Relaxed structures: P63/mmc Sm(0001) on Im-3m Mo(110)

5 cells of Sm(0001) on 8 of Mo(110), with [1-100] along [001]; the film is strained by +0.1% and −1.9% in the plane and +0.6% along its normal. The learned potential PET-MAD placed the film on the substrate, for up to three pairs of terminations. DFT then relaxed up to 6 Å on each side of the interface, with the rest of the substrate held and the rest of the film rigid, and the same atoms of each slab alone.

The interface (Mo48Sm20), relaxed in r2SCAN+rVV10:
68
Lattice="-3.6359 -5.142 0 5.4539 -7.713 0 0 0 35.84" pbc="T T F"
Mo 2.726 -11.567 6.798
Mo -0.91 -8.996 6.798
Mo 1.817 -8.996 6.798
Mo 4.544 -8.996 6.798
Mo -1.819 -6.425 6.798
Mo 0.908 -6.425 6.798
Mo 3.635 -6.425 6.798
Mo -0.001 -3.854 6.798
Mo 0.909 -10.284 8.918
Mo 0 -7.713 8.918
Mo 2.727 -7.713 8.918
Mo -0.909 -5.142 8.918
Mo 1.818 -5.142 8.918
Mo -1.818 -2.571 8.918
Mo 0.909 -2.571 8.918
Mo 0 0 8.918
Mo 1.818 -8.998 11.144
Mo -1.818 -6.428 11.144
Mo 0.909 -6.428 11.144
Mo 3.636 -6.428 11.144
Mo -2.727 -3.856 11.144
Mo 0 -3.857 11.144
Mo 2.727 -3.857 11.144
Mo -0.909 -1.285 11.144
Mo 1.817 -12.85 13.371
Mo 0.899 -10.29 13.367
Mo 0.005 -7.712 13.37
Mo 2.72 -7.724 13.365
Mo -0.916 -5.149 13.369
Mo 1.817 -5.135 13.366
Mo -1.815 -2.567 13.365
Mo 0.897 -2.577 13.365
Mo 2.709 -11.579 15.588
Mo 1.822 -9 15.583
Mo -1.813 -6.423 15.582
Mo 0.902 -6.438 15.578
Mo 3.628 -6.416 15.584
Mo 2.718 -3.857 15.577
Mo -0.003 -3.847 15.574
Mo -0.914 -1.294 15.571
Mo 1.821 -12.804 17.735
Mo -0.933 -5.2 17.716
Mo 0.817 -10.323 17.751
Mo 2.723 -7.793 17.762
Mo 0.073 -7.688 17.758
Mo 1.794 -5.067 17.772
Mo -1.78 -2.561 17.796
Mo 0.865 -2.581 17.791
Sm 1.911 -9.893 20.349
Sm -1.023 -7.998 20.395
Sm 2.317 -6.384 20.356
Sm -0.585 -4.298 20.35
Sm -0.373 -0.834 20.398
Sm 0.219 -6.186 23.346
Sm -0.133 -9.812 23.367
Sm 3.101 -8.247 23.372
Sm -2.682 -4.137 23.352
Sm 0.58 -2.606 23.37
Sm 1.953 -9.906 26.272
Sm -0.956 -7.849 26.272
Sm 2.316 -6.307 26.272
Sm -0.592 -4.25 26.272
Sm -0.229 -0.65 26.272
Sm 1.119 -8.004 29.071
Sm 4.391 -6.461 29.071
Sm -1.79 -5.947 29.071
Sm 1.483 -4.405 29.071
Sm -1.426 -2.348 29.071

The strained slab of P63/mmc Sm(0001) alone (Sm20), relaxed in r2SCAN+rVV10:
20
Lattice="-3.6359 -5.142 0 5.4539 -7.713 0 0 0 21.6" pbc="T T F"
Sm 1.879 -9.959 6.486
Sm -1.031 -7.903 6.48
Sm 2.242 -6.362 6.486
Sm -0.666 -4.305 6.48
Sm -0.304 -0.707 6.486
Sm -0.206 -9.832 9.28
Sm 3.067 -8.291 9.281
Sm 0.157 -6.235 9.279
Sm -2.75 -4.177 9.279
Sm 0.522 -2.636 9.279
Sm 1.887 -9.962 12.253
Sm -1.021 -7.905 12.253
Sm 2.251 -6.362 12.253
Sm -0.658 -4.306 12.253
Sm -0.294 -0.706 12.253
Sm 1.054 -8.06 15.052
Sm 4.326 -6.517 15.052
Sm -1.855 -6.003 15.052
Sm 1.417 -4.46 15.052
Sm -1.492 -2.403 15.052
